Relaxed structures: amorphous SiO2/HfO2 with an oxide layer of 75% Ra and 25% Nd

Each slab has the added oxide between SiO2 below and HfO2 above. Learned potentials melted, quenched and relaxed it. DFT then relaxed only its middle, for up to 12 steps.

A slab (Hf24Nd2O105Ra6Si24), relaxed in r2SCAN:
161
Lattice="10.5 0 0 0 10.5 0 0 0 30" pbc="T T F"
O 5.676 0.878 5.16
O 5.989 3.707 5.292
O 4.788 8.552 5.375
O 7.83 5.786 5.567
O 5.156 6.067 5.922
Si 5.959 2.256 6.042
O -0.001 6.681 6.014
Si 5.198 10.013 5.979
Si 6.423 5.077 6.068
O 2.629 6.923 6.054
Si 4.192 7.309 6.282
O 2.158 2.069 6.436
O 1.403 4.589 6.431
Si 8.938 6.659 6.422
O 8.448 8.192 6.415
O 8.978 0.225 6.65
O 3.774 10.405 6.648
O 7.445 2.252 6.665
Si 1.363 6.176 6.754
O 10.113 2.678 6.957
O 6.44 9.789 7
O 4.737 2.256 7.142
Si 1.163 3.161 7.118
Si 3.377 1.341 7.232
Si 8.029 9.513 7.208
Si 8.837 1.728 7.262
O 6.666 4.734 7.662
O 8.926 6.031 7.932
O 4.245 7.67 7.879
O 1.363 6.406 8.382
O 6.693 7.176 8.503
Si 7.486 5.762 8.616
O 2.813 1.052 8.729
O 1.645 3.34 8.673
O 8.263 9.516 8.818
O 8.643 1.626 8.87
Si 5.213 7.354 9.12
O 0.049 8.376 9.416
Si 2.3 2.247 9.71
Si 1.149 7.236 9.747
O 4.389 6.254 10.01
Si 9.219 9.044 9.994
O 7.685 5.453 10.152
O 4.988 8.566 10.218
O 2.414 8.082 10.295
Si 8.62 1.387 10.514
O 3.468 2.994 10.544
O 1.357 1.525 10.803
Si 3.826 7.588 10.841
O 9.504 10.452 10.809
O 0.804 6.277 11.001
O 9.191 2.769 11.146
O 8.599 7.98 11.056
Si 7.912 6.472 11.416
O 7.347 0.973 11.457
O 6.459 6.91 11.94
Si 3.898 2.849 12.106
O 5.087 1.792 12.227
Si 1.443 1.242 12.428
O 3.914 7.257 12.402
O 8.743 5.69 12.46
Si 9.759 3.194 12.628
O 4.246 4.353 12.643
Si 0.755 5.983 12.612
O 0.336 4.4 12.68
Si 6.316 0.885 12.777
O 1.391 10.214 12.886
O 0.066 1.838 13.05
O 2.676 2.178 12.956
O 5.979 9.788 13.092
Nd 9.768 9.483 13.227
Si 3.771 5.78 13.254
O 2.191 5.786 13.404
O 0.086 7.196 13.468
Hf 5.875 7.797 13.538
O 8.72 3.421 13.828
O 6.78 1.504 14.18
O 4.732 6.253 14.445
O 7.43 7.506 14.588
Nd 9.042 5.666 14.723
O 9.043 0.206 14.88
Hf 8.298 2.209 15.476
O 0.362 5.126 16.002
O 8.277 4.151 16.347
Ra 6.733 9.779 16.303
O 9.999 2.124 16.543
Ra 0.325 10.203 16.911
O 4.53 7.946 16.988
O 7.045 1.839 17.104
Ra 2.49 6.079 17.135
O 8.816 8.662 17.175
Hf 10.192 3.941 17.444
Ra 7.021 6.45 17.506
Ra 3.791 2.039 17.626
O 1.573 3.543 18.283
O 2.956 10.321 18.407
O 9.518 5.556 18.517
O 5.908 4.332 18.767
Hf 4.164 8.564 18.781
Hf 7.027 2.66 18.943
O 5.9 9.552 18.864
O 9.089 3.114 19.235
O 2.114 8.128 19.181
O 5.419 1.718 19.548
O 2.287 5.582 19.714
O 4.724 6.873 19.798
Ra 9.117 8.631 19.779
O 0.189 0.716 19.873
O 2.721 1.815 20.181
O 7.481 6.319 20.213
O 7.75 1.133 20.262
Hf 2.145 3.702 20.298
Hf 2.14 10.443 20.303
Hf 9.081 5.149 20.41
Hf 5.907 0.043 20.603
Hf 5.672 5.322 20.559
Hf 9.467 1.844 20.829
O 10.488 6.531 20.869
Hf 1.792 7.104 20.864
O 3.972 9.558 20.954
O 0.265 3.641 21.11
O 7.443 3.881 21.082
O 4.019 4.138 21.109
O 0.84 9.055 21.182
O 7.244 9.261 21.234
O 2.191 0.119 22.729
O 5.691 0.123 22.73
O 9.184 0.124 22.73
O 2.192 5.369 22.728
O 5.689 5.372 22.728
O 9.183 5.373 22.729
O 2.196 2.843 22.92
O 5.696 2.846 22.926
O 9.195 2.848 22.926
O 2.196 8.094 22.922
O 5.697 8.096 22.926
O 9.194 8.098 22.926
Hf 0.446 3.96 23.212
Hf 3.945 3.961 23.213
Hf 7.444 3.963 23.215
Hf 0.446 9.21 23.213
Hf 3.947 9.21 23.214
Hf 7.444 9.213 23.217
Hf 2.196 1.374 24.313
Hf 5.695 1.375 24.316
Hf 9.194 1.377 24.315
Hf 2.196 6.623 24.311
Hf 5.696 6.623 24.314
Hf 9.194 6.626 24.314
O 0.442 0.081 24.683
O 3.946 0.081 24.685
O 7.441 0.084 24.69
O 0.448 2.522 24.739
O 3.943 2.522 24.74
O 7.446 2.525 24.741
O 0.442 5.331 24.681
O 3.945 5.33 24.684
O 7.44 5.333 24.688
O 0.448 7.771 24.738
O 3.945 7.772 24.74
O 7.447 7.775 24.742

A slab (Hf24Nd2O105Ra6Si24), relaxed in r2SCAN:
161
Lattice="10.5 0 0 0 10.5 0 0 0 30" pbc="T T F"
O 8.543 4.627 5.35
O 1.223 1.496 5.381
O 0.797 4.043 5.374
O 10.306 6.548 5.372
O 5.775 4.204 5.611
O 3.434 2.932 5.665
O 0.224 9.252 5.71
Si 10.056 5 5.854
Si 1.808 2.898 5.99
Si 1.114 0.074 6.162
Si 7.151 4.893 6.174
O 6.842 6.506 6.206
O 2.092 7.518 6.202
O 2.669 10.062 6.215
Si 0.482 7.724 6.254
O 4.549 8.046 6.512
Si 4.738 3.371 6.568
Si 3.081 8.616 6.85
Si 5.918 7.465 7.143
O 5.706 2.26 7.338
O 0.391 0.531 7.53
O 10.038 4.964 7.485
O 1.788 3.089 7.627
O 7.397 4.171 7.621
O 6.677 8.809 7.625
O 8.363 1.619 7.715
O 4.088 4.281 7.764
O 0.072 7.45 7.83
Si 7.131 2.637 8.105
Si 9.507 0.617 8.338
O 5.611 6.534 8.435
O 2.691 8.867 8.415
O 8.942 9.605 8.443
Si 2.647 4.184 8.5
O 1.87 5.605 8.489
Si 0.286 5.98 8.51
Si 7.537 9.067 8.97
O 7.049 2.638 9.72
O 9.988 1.043 9.824
Si 6.466 6.645 9.831
O 7.718 7.694 9.752
O 6.611 10.167 9.797
O 7.167 5.246 9.946
O 3.179 3.883 10.025
O 10.239 5.579 10.002
Si 2.638 8.77 10.004
O 4.054 9.424 10.336
O 1.21 9.43 10.501
O 1.908 1.397 10.789
Si 7.075 3.885 10.75
O 2.631 7.361 10.788
Si 5.343 10.229 10.828
Si 0.595 0.445 10.851
O 5.618 7.083 11.111
O 4.654 1.137 11.249
Si 3.966 4.014 11.449
O 5.624 3.89 11.512
O 8.465 3.978 11.613
Si 9.809 5.082 11.551
Si 3.107 1.368 11.916
O 10.322 0.172 12.241
O 3.582 5.368 12.206
O 5.902 9.526 12.173
O 9.327 6.433 12.282
Si 3.036 6.873 12.302
O 3.352 2.893 12.428
O 0.43 4.341 12.446
Si 5.744 7.918 12.553
Nd 10.426 8.301 12.816
O 4.171 7.763 13.042
O 2.684 0.426 13.098
O 1.66 6.834 13.142
O 6.925 7.544 13.485
Hf 1.363 4.924 14.323
Ra 7.616 5.202 14.304
Ra 5.261 0.723 14.408
Nd 0.197 1.207 14.354
O 10.423 9.243 14.896
O 1.219 3.081 15.165
O 10.285 5.314 15.41
O 3.879 2.608 15.542
O 6.443 3.191 15.534
O 2.886 5.389 15.464
O 2.227 8.071 15.609
O 5.458 5.875 15.678
O 1.758 0.253 15.751
O 9.136 2.206 15.81
O 5.098 8.751 15.969
Si 1.2 9.224 15.985
Hf 3.909 7.116 16.298
Hf 4.817 4.148 16.511
O 6.405 0.597 16.759
Hf 2.599 1.833 16.808
Hf 10.306 3.7 16.815
Hf 7.39 2.289 17.062
O 0.684 9.11 17.513
Ra 8.7 7.679 17.574
O 0.848 2.28 17.722
Hf 5.163 9.712 17.658
O 3.751 0.63 17.851
O 8.666 3.807 17.877
O 4.077 5.805 17.872
O 3.337 3.334 17.987
O 6.048 3.535 18.037
O 3.591 8.367 18.141
O 0.672 5.065 18.257
O 6.826 9.161 18.664
Hf 2.553 4.927 18.863
O 7.284 6.106 19.02
O 7.574 1.69 19.247
Hf 1.712 8.493 19.219
Hf 7.306 4.32 19.575
O 10.359 7.517 19.597
O 2.238 6.672 19.915
Ra 10.438 1.744 20.165
Ra 4.306 1.948 20.233
Hf 7.316 10.451 20.185
Hf 0.213 5.772 20.34
Ra 5.178 7.131 20.331
O 1.84 4.242 20.634
O 9.158 4.477 20.647
O 1.954 9.774 20.59
O 5.652 4.322 20.708
O 9.042 9.879 20.744
O 5.486 9.931 20.771
O 0.278 0.596 22.4
O 3.784 0.592 22.395
O 7.289 0.593 22.395
O 0.287 5.848 22.409
O 3.794 5.847 22.4
O 7.288 5.846 22.404
O 0.285 3.322 22.598
O 3.788 3.319 22.586
O 7.287 3.318 22.595
O 0.283 8.568 22.601
O 3.784 8.567 22.594
O 7.287 8.565 22.596
Hf 2.038 4.438 22.884
Hf 5.538 4.436 22.883
Hf 9.035 4.438 22.89
Hf 2.034 9.685 22.883
Hf 5.536 9.681 22.877
Hf 9.034 9.685 22.884
Hf 0.284 1.849 23.985
Hf 3.786 1.85 23.977
Hf 7.285 1.845 23.981
Hf 0.285 7.101 23.994
Hf 3.787 7.098 23.987
Hf 7.285 7.098 23.991
O 5.537 0.553 24.346
O 2.034 0.557 24.351
O 9.031 0.554 24.358
O 2.039 2.998 24.406
O 5.533 2.995 24.407
O 9.033 2.997 24.414
O 2.044 5.806 24.359
O 5.537 5.803 24.36
O 9.035 5.805 24.366
O 2.035 8.249 24.415
O 5.535 8.247 24.41
O 9.033 8.249 24.419

A slab (Hf24Nd2O105Ra6Si24), relaxed in r2SCAN:
161
Lattice="10.5 0 0 0 10.5 0 0 0 30" pbc="T T F"
O 5.078 5.465 5.324
O 4.267 8.167 5.27
O 4.216 2.88 5.399
O 3.462 0.288 5.513
O 9.48 2.924 5.71
O 1.594 2.156 5.792
O 6.843 3.628 5.763
Si 5.203 6.975 5.949
O 1.657 8.867 5.909
Si 5.261 3.991 6.024
Si 3.259 9.254 6.02
O 10.28 0.239 6.145
Si 3.172 1.799 6.069
O 6.788 7.422 6.052
O 8.656 5.58 6.233
Si 0.085 1.847 6.341
Si 8.335 3.964 6.337
O 9.494 8.159 6.281
Si 0.212 9.227 6.633
Si 8.275 7.118 6.713
O 4.516 6.729 7.389
O 4.916 3.97 7.636
O 3.715 9.208 7.591
O 3.427 1.845 7.68
O 0.013 2.103 7.943
O 8.313 3.641 7.918
O 8.092 7.309 8.334
O 0.502 9.185 8.251
Si 3.869 7.798 8.389
Si 4.4 2.756 8.609
Si 9.313 2.744 8.811
O 2.362 7.375 8.816
O 5.733 1.923 9.004
O 8.336 1.579 9.378
Si 1.022 8.115 9.405
O 4.939 7.8 9.63
O 10.254 7.122 9.704
Si 8.673 7.571 9.793
Si 6.859 1.523 10.042
O 3.727 3.307 9.973
O 9.953 3.562 10.028
O 8.814 9.123 10.266
O 6.637 0.009 10.596
O 5.368 5.261 10.573
Si 5.783 6.831 10.65
O 7.437 6.873 10.617
O 1.449 8.796 10.843
Si 4.004 4.478 11.139
O 6.822 2.466 11.388
O 2.821 5.488 11.447
Si 7.954 9.918 11.385
Si 10.178 3.893 11.565
O 9.982 5.479 11.768
O 8.656 0.744 12.061
O 5.431 7.315 12.134
O 0.921 3.234 12.327
Si 1.622 8.607 12.453
Si 7.863 2.063 12.6
O 8.986 3.284 12.598
O 4.324 3.755 12.593
O 7.642 8.95 12.565
O 3.208 8.622 12.881
O 0.906 7.269 13.041
Ra 3.519 1.152 13.106
Si 10.129 6.242 13.198
O 0.956 9.908 13.189
Si 4.597 7.843 13.43
O 8.726 6.773 13.705
Ra 6.581 4.985 13.85
Nd 2.593 5.063 13.791
O 7.193 2.149 14.035
O 0.208 5.124 14.24
O 5.586 8.791 14.241
Hf 0.13 2.994 14.301
O 4.256 6.513 14.254
Hf 7.751 8.537 14.477
O 9.922 1.082 14.683
O 1.991 2.805 14.681
Si 0.278 10.143 14.719
O 9.664 9.022 14.997
O 4.411 0.519 15.499
O 7.312 10.319 15.469
O 9.183 3.393 15.718
O 1.489 10.371 15.717
O 7.257 7.171 15.891
Si 5.845 0.214 16.145
Hf 8.315 1.643 16.103
O 2.544 5.053 16.209
O 6.382 1.608 16.872
Ra 9.898 5.885 16.917
Ra 3.543 2.732 16.974
O 1.719 7.643 16.952
O 5.555 9.499 17.209
Nd 2.969 9.56 17.205
O 4.854 6.484 17.563
Hf 6.337 7.657 17.568
Hf 2.805 6.199 17.746
O 9.033 1.205 17.862
O 1.409 2.919 18.58
O 7.983 7.16 18.634
O 3.566 0.707 18.829
O 9.354 3.935 18.897
O 3.651 4.482 19.043
O 3.142 7.948 19.049
O 1.25 5.707 19.13
Hf 10.249 2.027 19.314
O 0.84 0.227 19.56
O 5.931 8.591 19.686
O 6.412 3.583 19.759
Ra 6.544 0.776 19.86
Hf 1.909 4.137 20.173
Ra 0.571 8.099 20.279
Hf 2.464 0.916 20.439
Hf 8.182 4.214 20.375
Hf 7.536 7.638 20.544
Hf 4.295 7.795 20.545
Hf 4.878 4.475 20.598
O 5.89 6.232 20.73
O 8.755 2.418 20.938
O 0.967 2.506 20.935
O 3.612 2.743 21.006
O 8.558 9.268 20.97
O 3.365 5.952 21.095
O 8.783 6.062 21.055
O 3.433 9.593 21.1
O 2.064 0.78 22.683
O 7.314 0.777 22.684
O 2.064 4.278 22.685
O 7.311 4.28 22.685
O 2.063 7.779 22.683
O 7.314 7.775 22.683
O 4.591 0.78 22.884
O 9.844 0.776 22.883
O 4.591 4.282 22.884
O 9.841 4.274 22.884
O 4.592 7.78 22.882
O 9.842 7.777 22.881
Hf 3.481 2.53 23.168
Hf 8.73 2.525 23.169
Hf 3.48 6.031 23.169
Hf 8.731 6.026 23.168
Hf 3.481 9.529 23.168
Hf 8.732 9.528 23.168
Hf 0.82 0.775 24.271
Hf 6.066 0.778 24.271
Hf 0.817 4.274 24.271
Hf 6.066 4.279 24.272
Hf 0.816 7.775 24.27
Hf 6.069 7.778 24.27
O 2.115 2.527 24.641
O 7.362 2.527 24.64
O 2.115 6.029 24.642
O 7.365 6.03 24.643
O 2.115 9.527 24.641
O 7.364 9.53 24.64
O 4.921 2.531 24.697
O 10.174 2.525 24.696
O 4.924 6.032 24.695
O 10.174 6.026 24.693
O 4.923 9.528 24.695
O 10.174 9.526 24.695

A slab (Hf24Nd2O105Ra6Si24), relaxed in r2SCAN:
161
Lattice="10.5 0 0 0 10.5 0 0 0 30" pbc="T T F"
O 6.141 0.869 5.299
O 4.824 8.987 5.42
O 6.362 3.542 5.526
O 5.346 5.989 5.477
O 8.602 1.873 5.586
O 3.577 0.885 5.919
Si 7.016 2.098 5.926
Si 4.957 0.007 6.027
O 10.083 3.88 6.049
O 0.947 1.643 6.06
O 9.335 6.486 6.11
Si 5.143 7.518 6.087
O 1.465 5.712 6.153
Si 9.977 2.309 6.395
Si 5.979 4.816 6.456
Si 10.425 5.354 6.605
O 6.708 7.78 6.567
Si 2.174 0.802 6.74
O 1.809 9.721 6.712
Si 7.979 6.825 6.985
O 3.753 7.246 6.95
O 7.331 5.355 7.175
Si 2.366 6.455 7.304
O 6.782 2.084 7.539
O 5.356 10.391 7.625
O 5.014 4.557 7.736
O 1.222 7.476 7.849
O 9.706 1.882 7.941
Si 1.21 9.049 8.059
O 10.347 5.186 8.221
O 2.41 1.189 8.336
O 8.545 7.534 8.305
O 10.334 9.829 8.335
Si 6.513 0.741 8.396
O 2.702 5.34 8.431
O 7.905 10.429 8.414
Si 9.359 0.531 8.775
Si 4.13 4.897 9.052
O 2.049 9.291 9.491
O 3.768 3.349 9.574
Si 2.94 1.956 9.716
Si 9.708 4.879 9.721
O 6.304 1.305 9.892
O 8.492 3.877 9.946
Si 8.347 7.493 9.882
O 4.669 5.798 10.219
O 6.785 7.343 10.263
O 9.635 0.741 10.351
O 9.301 6.326 10.44
O 3.855 0.851 10.463
O 8.7 8.906 10.547
O 0.428 4.379 10.667
O 1.778 2.197 10.839
O 2.572 7.248 10.921
Si 2.071 8.803 11.049
Si 5.337 0.71 11.074
O 5.692 9.637 11.155
Si 9.645 9.914 11.327
Si 3.875 6.465 11.479
Si 6.272 8.177 11.562
O 0.496 9.036 11.582
Si 0.872 3.24 11.686
Nd 7.76 2.874 11.863
O 4.945 7.444 12.161
O 5.685 1.54 12.387
O 10.184 2.351 12.395
O 2.772 9.348 12.409
O 3.555 5.307 12.525
O 9.126 0.039 12.714
O 7.311 8.245 12.743
O 1.519 3.944 12.985
O 7.726 4.505 13.229
Si 10 1.161 13.591
Si 2.333 5.254 13.631
O 1.588 6.688 13.638
Nd 8.488 6.562 13.838
O 0.85 0.41 14.071
Hf 1.437 8.755 14.06
Ra 3.425 2.096 14.372
Ra 5.275 9.435 14.365
O 9.041 1.797 14.673
O 10.217 8.236 14.87
O 2.889 4.688 15.012
O 6.737 7.077 15.209
O 5.728 1.582 15.587
O 2.565 8.758 15.569
O 9.344 5.67 15.839
Ra 7.314 3.728 15.932
O 3.524 0.492 16.452
Hf 10.232 7.194 16.676
Ra 9.314 0.186 16.838
O 6.042 9.432 16.911
Hf 6.747 7.612 17.069
O 8.651 8.197 17.111
Hf 5.325 0.892 17.387
Ra 3.104 5.432 17.517
O 5.785 5.808 17.62
O 0.788 8.723 17.737
Hf 2.578 9.748 17.656
O 7.283 1.736 17.924
O 1.098 0.882 18.19
O 4.394 2.55 18.212
O 3.459 7.921 18.311
O 0.5 6.315 18.421
O 7.44 7.185 19.022
O 4.214 10.264 18.988
O 7.471 4.053 19.547
Hf 6.196 5.58 19.524
Hf 0.679 7.949 19.75
Hf 7.5 1.899 19.85
O 7.204 10.349 19.8
O 4.405 4.733 19.876
O 9.81 9.582 19.883
O 1.99 9.602 20.019
Hf 0.719 0.676 20.06
Hf 4.044 2.81 20.105
Hf 3.908 8.565 20.134
Ra 10.07 4.557 20.165
Hf 7.978 8.653 20.264
O 9.445 1.826 20.519
O 2.221 2.014 20.648
O 5.714 1.97 20.734
O 2.338 7.198 20.692
O 9.484 7.174 20.731
O 5.61 7.368 20.666
O 7.564 3.284 22.35
O 0.561 8.534 22.348
O 4.056 8.536 22.348
O 7.564 8.534 22.345
O 0.563 3.284 22.353
O 4.056 3.287 22.351
O 0.566 0.758 22.542
O 4.064 0.761 22.542
O 7.566 0.759 22.543
O 0.567 6.006 22.544
O 4.064 6.01 22.542
O 7.566 6.008 22.537
Hf 2.314 1.878 22.835
Hf 5.816 1.876 22.834
Hf 9.316 1.876 22.835
Hf 2.314 7.127 22.834
Hf 5.816 7.126 22.829
Hf 9.317 7.125 22.83
Hf 0.566 4.541 23.937
Hf 4.064 4.544 23.934
Hf 7.567 4.542 23.93
Hf 0.565 9.789 23.932
Hf 4.064 9.793 23.932
Hf 7.565 9.789 23.93
O 9.316 3.249 24.305
O 2.314 3.251 24.307
O 5.814 3.252 24.302
O 2.312 8.501 24.303
O 5.815 8.5 24.297
O 9.314 8.497 24.3
O 2.316 0.442 24.361
O 5.815 0.44 24.36
O 9.316 0.439 24.362
O 2.317 5.693 24.364
O 5.818 5.692 24.357
O 9.314 5.691 24.359

A slab (Hf24Nd2O105Ra6Si24), relaxed in r2SCAN:
161
Lattice="10.5 0 0 0 10.5 0 0 0 30" pbc="T T F"
O 1.266 4.502 5.243
O 9.204 5.132 5.42
O 0.423 7.21 5.351
O 2.024 1.841 5.568
O 6.231 4.824 5.608
O 1.295 9.807 5.636
O 7.524 7.031 5.676
Si 0.225 5.643 5.807
O 9.134 9.117 5.791
O 6.347 9.361 5.758
O 3.734 3.728 5.952
Si 7.704 5.474 6.014
Si 2.143 3.384 6.072
Si 0.193 8.676 6.076
Si 7.675 8.526 6.238
O 3.873 10.435 6.16
Si 2.305 0.413 6.302
Si 4.957 4.532 6.636
Si 5.14 9.681 6.833
O 4.251 5.845 7.275
O 0.579 5.734 7.401
O 1.551 3.405 7.614
O 7.866 5.01 7.563
O 4.654 8.32 7.572
O 0.396 8.59 7.668
O 2.048 0.667 7.885
O 5.615 3.677 7.853
O 7.579 8.41 7.864
O 5.914 10.472 8.035
O 7.849 2.363 8.302
Si 7.139 3.821 8.382
Si 4.088 7.032 8.362
Si 1.022 4.642 8.526
O 2.556 7.418 8.712
Si 7.001 9.549 8.858
Si 1.189 8.236 9.016
O 8.266 10.479 9.191
Si 2.342 0.385 9.458
O 10.27 4.657 9.571
O 2.276 4.903 9.554
Si 7.861 1.475 9.679
O 4.838 6.81 9.751
O 3.912 0.274 9.873
O 7.182 4.296 9.941
O 0.143 7.318 9.873
O 1.593 9.518 9.871
O 6.321 1.438 10.25
O 6.164 9.322 10.25
O 1.682 1.534 10.332
Si 10.282 5.934 10.617
Si 5.313 0.234 10.659
O 8.855 1.885 10.861
Si 2.315 4.88 11.196
O 8.839 5.958 11.333
Si 7.462 5.019 11.361
Si 4.822 6.666 11.386
O 6.386 6.21 11.614
O 3.69 5.536 11.705
O 0.981 5.704 11.709
O 2.175 3.435 11.816
Si 1.751 1.888 11.919
O 9.065 9.892 11.978
Si 9.22 0.961 12.195
O 5.262 0.186 12.264
O 4.737 7.888 12.386
O 0.273 1.516 12.508
Nd 7.219 8.575 12.484
O 7.419 4.063 12.612
O 2.862 1.079 12.762
Si 4.327 0.802 13.531
O 8.247 1.323 13.455
O 5.011 2.235 13.973
Hf 7.352 2.933 14.26
O 2.086 3.461 14.474
O 6.957 8.433 14.525
O 4.193 10.205 14.66
O 9.111 3.408 14.935
O 5.093 5.283 15.015
Ra 0.398 5.473 14.997
Nd 4.687 7.8 14.974
Hf 3.854 3.663 15.186
Ra 0.474 1.375 15.273
O 6.838 3.26 16.171
O 2.836 7.95 16.34
O 2.834 5.043 16.66
O 8.198 5.538 16.744
O 3.731 2.547 16.756
Hf 6.21 5.345 16.832
O 0.303 3.776 16.886
O 5.769 7.301 16.923
Hf 8.832 3.478 17.119
Ra 8.113 8.415 17.084
O 9.261 1.556 17.543
O 1.418 1.445 17.621
O 0.354 6.839 17.679
Hf 2.127 3.35 17.77
Hf 2.352 6.721 17.78
Ra 3.77 10.391 17.835
O 5.604 4.858 18.551
O 6.325 10.46 18.783
Hf 0.106 0.815 19.029
O 9.01 4.231 19.018
O 1.406 9.787 19.035
O 1.583 4.968 19.105
O 8.936 9.953 19.263
Hf 10.13 5.962 19.381
O 3.074 7.581 19.413
O 2.82 2.647 19.527
O 8.484 7.163 19.608
Si 7.498 0.137 19.828
O 7.865 1.663 20.269
O 0.23 2.283 20.335
Ra 5.332 2.811 20.292
Ra 5.552 6.852 20.478
O 0.358 7.362 20.648
Hf 1.995 8.826 20.704
Hf 1.88 3.798 20.821
Hf 8.873 3.331 20.858
Hf 9.211 8.578 20.884
O 10.49 4.708 21.224
O 7.369 9.698 21.178
O 7.315 4.496 21.285
O 3.568 4.69 21.309
O 0.183 9.906 21.294
O 3.528 9.856 21.257
O 1.92 3.336 22.928
O 5.423 3.328 22.931
O 8.92 3.331 22.928
O 1.915 8.582 22.928
O 5.421 8.579 22.933
O 8.911 8.582 22.931
O 1.92 0.606 23.129
O 5.42 0.603 23.136
O 8.918 0.607 23.132
O 1.918 5.859 23.113
O 5.417 5.852 23.121
O 8.915 5.856 23.118
Hf 0.167 4.741 23.406
Hf 3.666 4.739 23.411
Hf 7.167 4.737 23.411
Hf 0.167 9.992 23.417
Hf 3.668 9.992 23.424
Hf 7.169 9.989 23.424
Hf 1.92 2.078 24.514
Hf 5.422 2.074 24.518
Hf 8.922 2.077 24.516
Hf 1.916 7.322 24.507
Hf 5.418 7.32 24.512
Hf 8.916 7.321 24.51
O 0.171 0.926 24.945
O 0.169 3.367 24.879
O 3.667 3.365 24.883
O 7.172 3.365 24.886
O 0.168 6.171 24.933
O 3.664 6.17 24.937
O 7.167 6.168 24.938
O 0.163 8.611 24.882
O 3.663 8.61 24.886
O 7.166 8.609 24.891
O 3.669 0.926 24.95
O 7.171 0.924 24.952

A slab (Hf24Nd2O105Ra6Si24), relaxed in r2SCAN:
161
Lattice="10.5 0 0 0 10.5 0 0 0 30" pbc="T T F"
O 4.432 2.27 5.276
O 1.666 3.479 5.393
O 6.175 0.134 5.561
O 9.395 3.806 5.62
O 7.003 2.709 5.694
O 8.606 9.774 5.945
Si 5.783 1.675 6.003
Si 3.135 2.977 6.009
O 7.207 5.324 6.236
O 6.801 7.912 6.218
Si 0.353 3.848 6.344
Si 7.929 3.869 6.346
O 0.163 8.031 6.268
Si 7.053 9.508 6.387
O 0.58 0.2 6.501
O 3.737 4.37 6.574
O 2.503 6.864 6.721
Si 10.016 9.482 6.684
O 2.725 1.775 7.014
O 0.433 5.36 6.961
Si 6.63 6.561 7.123
Si 0.928 6.899 7.174
Si 3.577 5.791 7.32
O 5.041 6.431 7.411
Si 1.262 1.297 7.504
O 0.365 2.667 7.491
O 5.627 1.62 7.637
O 8.175 3.65 7.933
O 6.676 9.743 7.96
O 9.646 9.429 8.252
O 7.392 6.573 8.567
Si 6.426 0.661 8.695
O 0.65 7.372 8.729
O 2.892 5.455 8.751
O 1.536 0.612 8.933
O 7.923 1.244 8.958
Si 8.277 2.821 9.334
Si 10.194 8.437 9.426
O 5.385 0.544 9.944
Si 7.529 7.136 10.036
O 9.726 2.992 10.083
O 7.079 3.313 10.331
Si 3.56 5.785 10.251
O 9.014 7.734 10.281
Si 1.26 0.087 10.431
O 4.937 4.891 10.408
O 6.467 8.274 10.392
O 4.035 7.344 10.523
O 0.669 9.094 10.507
O 7.423 5.802 10.939
O 2.752 0.036 10.992
Si 6.364 4.541 11.113
Si 4.325 0.402 11.168
O 0.078 0.856 11.228
O 2.443 5.443 11.351
Si 5.213 8.07 11.425
Si 10.492 2.463 11.461
O 1.58 2.714 11.803
O 4.217 1.803 11.975
O 4.794 9.557 11.968
O 9.53 3.05 12.611
O 6.249 4.37 12.711
O 5.769 7.244 12.651
Si 2.876 2.376 12.811
Si 2.457 5.27 13.006
Ra 9.193 6.307 13.053
O 3.311 3.876 13.261
O 1.014 5.382 13.609
O 3.519 6.356 13.605
Hf 5.415 5.7 13.979
O 2.729 1.391 14.064
Si 9.261 2.842 14.233
O 8.025 1.848 14.564
Ra 2.894 8.737 14.677
O 10.438 1.957 14.876
O 9.102 4.318 14.917
O 6.868 6.637 15.046
O 10.42 7.636 14.954
Ra 5.495 1.597 15.302
O 5.346 9.381 15.538
O 4.921 4.682 15.605
O 8.668 9.386 15.981
O 1.905 4.046 16.141
Hf 6.862 8.35 16.108
Si 10.22 8.745 16.102
O 0.625 10.081 16.077
Nd 1.82 1.784 16.302
Nd 0.246 5.438 16.302
Hf 9.075 1.042 16.384
O 2.71 6.745 16.552
O 7.438 1.864 17.091
Hf 3.516 4.84 17.068
Ra 7.199 4.685 17.228
O 10.355 2.255 17.376
O 3.785 2.663 17.376
O 0.062 7.866 17.453
O 6.891 7.778 17.893
Hf 1.868 7.483 18.348
O 9.019 0.268 18.415
O 9.449 5.227 18.399
O 5.437 0.4 18.479
O 4.932 5.22 18.503
O 2.045 5.467 18.613
O 3.09 8.937 18.731
O 1.936 0.979 18.827
Hf 7.19 1.214 19.149
Hf 4.03 1.653 19.162
Hf 10.396 1.625 19.304
O 5.859 2.728 19.587
O 8.614 2.653 19.709
Ra 5.363 8.538 20.032
O 1.075 8.152 20.056
Ra 9.013 8.417 20.072
O 0.524 3.306 20.152
Hf 9.2 4.524 20.235
O 3.497 3.292 20.267
Hf 5.294 4.501 20.35
Hf 2.002 9.907 20.322
Hf 1.994 4.641 20.466
O 7.243 5.345 20.649
O 7.256 0.143 20.772
O 0.261 0.302 20.809
O 3.726 0.344 20.81
O 0.227 5.704 20.922
O 3.746 5.786 20.911
O 1.999 4.352 22.516
O 5.498 4.355 22.514
O 9.008 4.354 22.516
O 2 9.602 22.515
O 5.501 9.606 22.515
O 9.008 9.602 22.516
O 1.999 1.63 22.712
O 5.496 1.633 22.708
O 8.997 1.631 22.713
O 1.996 6.88 22.715
O 5.496 6.882 22.712
O 8.993 6.88 22.714
Hf 0.248 0.517 22.999
Hf 3.747 0.519 22.999
Hf 7.246 0.521 23
Hf 0.245 5.767 23.002
Hf 3.745 5.77 23.001
Hf 7.244 5.769 23.002
Hf 1.999 3.104 24.1
Hf 5.497 3.105 24.099
Hf 9 3.104 24.1
Hf 1.997 8.355 24.101
Hf 5.497 8.355 24.1
Hf 8.997 8.354 24.101
O 0.248 1.958 24.523
O 3.749 1.958 24.525
O 7.245 1.959 24.524
O 0.249 4.399 24.475
O 3.747 4.4 24.473
O 7.248 4.398 24.471
O 0.244 7.207 24.525
O 3.747 7.21 24.526
O 7.243 7.208 24.528
O 0.249 9.648 24.473
O 3.746 9.65 24.472
O 7.249 9.649 24.47
